Relaxed structures: I4/mcm AgAuF4(100) on P4/nmm SnO(001)

1 cell of AgAuF4(100) on 4 of SnO(001), with [010] along [110]; the film is strained by −0.6% and −4.5% in the plane and +4.2% along its normal. The learned potential PET-MAD placed the film on the substrate, for up to three pairs of terminations. DFT then relaxed up to 6 Å on each side of the interface, with the rest of the substrate held and the rest of the film rigid, and the same atoms of each slab alone.

The strained slab of I4/mcm AgAuF4(100) alone (16 Ag, 16 Au and 64 F atoms), relaxed in r2SCAN+rVV10:
96
Lattice="3.7972 3.7972 0 -7.5945 7.5945 0 0 0 35.84" pbc="T T F"
F 2.511 4.684 6.617
F -0.951 4.965 6.618
F -2.881 6.885 6.62
F -3.153 10.36 6.621
Au 2.782 3.027 7.576
Au -1.223 6.621 7.577
Ag -1.121 2.925 7.663
Ag -4.915 6.722 7.67
F 1.109 3.28 8.549
F 0.449 6.365 8.553
F -1.486 8.288 8.557
F -4.551 8.954 8.556
F -0.819 1.372 9.552
F -1.421 4.477 9.552
F -3.383 6.418 9.561
F -6.45 7.026 9.561
Ag 0.779 4.823 10.523
Ag -3.019 8.621 10.538
Au 0.803 1.055 10.583
Au -3.043 4.795 10.584
F 0.448 2.672 11.609
F -2.689 3.178 11.61
F -4.67 5.112 11.609
F -5.164 8.335 11.608
F 2.362 4.507 12.441
F -0.809 5.144 12.438
F -2.763 6.981 12.497
F -3.276 10.262 12.494
Ag -1.119 2.927 13.527
Au 2.677 2.924 13.526
Ag -4.918 6.724 13.526
Au -1.122 6.723 13.527
F 1.036 3.183 14.558
F 0.522 6.466 14.553
F -1.435 8.303 14.615
F -4.604 8.938 14.612
F -0.864 1.286 15.426
F -1.377 4.566 15.423
F -3.334 6.405 15.37
F -6.505 7.043 15.367
Au 0.777 1.028 16.456
Au -3.019 4.823 16.455
Ag 0.778 4.825 16.455
Ag -3.018 8.623 16.456
F 0.464 2.607 17.544
F -2.705 3.242 17.541
F -4.66 5.082 17.487
F -5.174 8.365 17.482
F 2.362 4.507 18.299
F -0.809 5.144 18.296
F -2.763 6.981 18.355
F -3.276 10.262 18.352
Ag -1.119 2.927 19.385
Au 2.677 2.924 19.384
Ag -4.918 6.724 19.384
Au -1.122 6.723 19.385
F 1.036 3.183 20.416
F 0.522 6.466 20.411
F -1.435 8.303 20.473
F -4.604 8.938 20.47
F -3.334 6.405 21.228
F -6.505 7.043 21.225
F -0.864 1.286 21.284
F -1.377 4.566 21.281
Au 0.777 1.028 22.314
Au -3.019 4.823 22.313
Ag 0.778 4.825 22.313
Ag -3.018 8.623 22.314
F -4.66 5.082 23.345
F -5.174 8.365 23.34
F 0.464 2.607 23.402
F -2.705 3.242 23.399
F -0.794 5.079 24.247
F -2.768 7.01 24.246
F -3.269 10.233 24.243
F 2.347 4.569 24.251
Ag -1.118 2.924 25.338
Au 2.703 2.954 25.276
Ag -4.918 6.721 25.321
Au -1.146 6.692 25.276
F 1.085 3.268 26.313
F 0.475 6.37 26.308
F -1.482 8.315 26.3
F -4.546 8.922 26.294
F -0.795 1.368 27.327
F -1.448 4.471 27.313
F -3.375 6.392 27.316
F -6.455 7.048 27.316
Ag 0.773 4.821 28.231
Ag -3.014 8.617 28.226
Au 0.873 1.114 28.305
Au -3.108 4.732 28.304
F 0.587 2.761 29.271
F -2.817 3.083 29.267
F -4.757 5.017 29.268
F -5.066 8.437 29.263
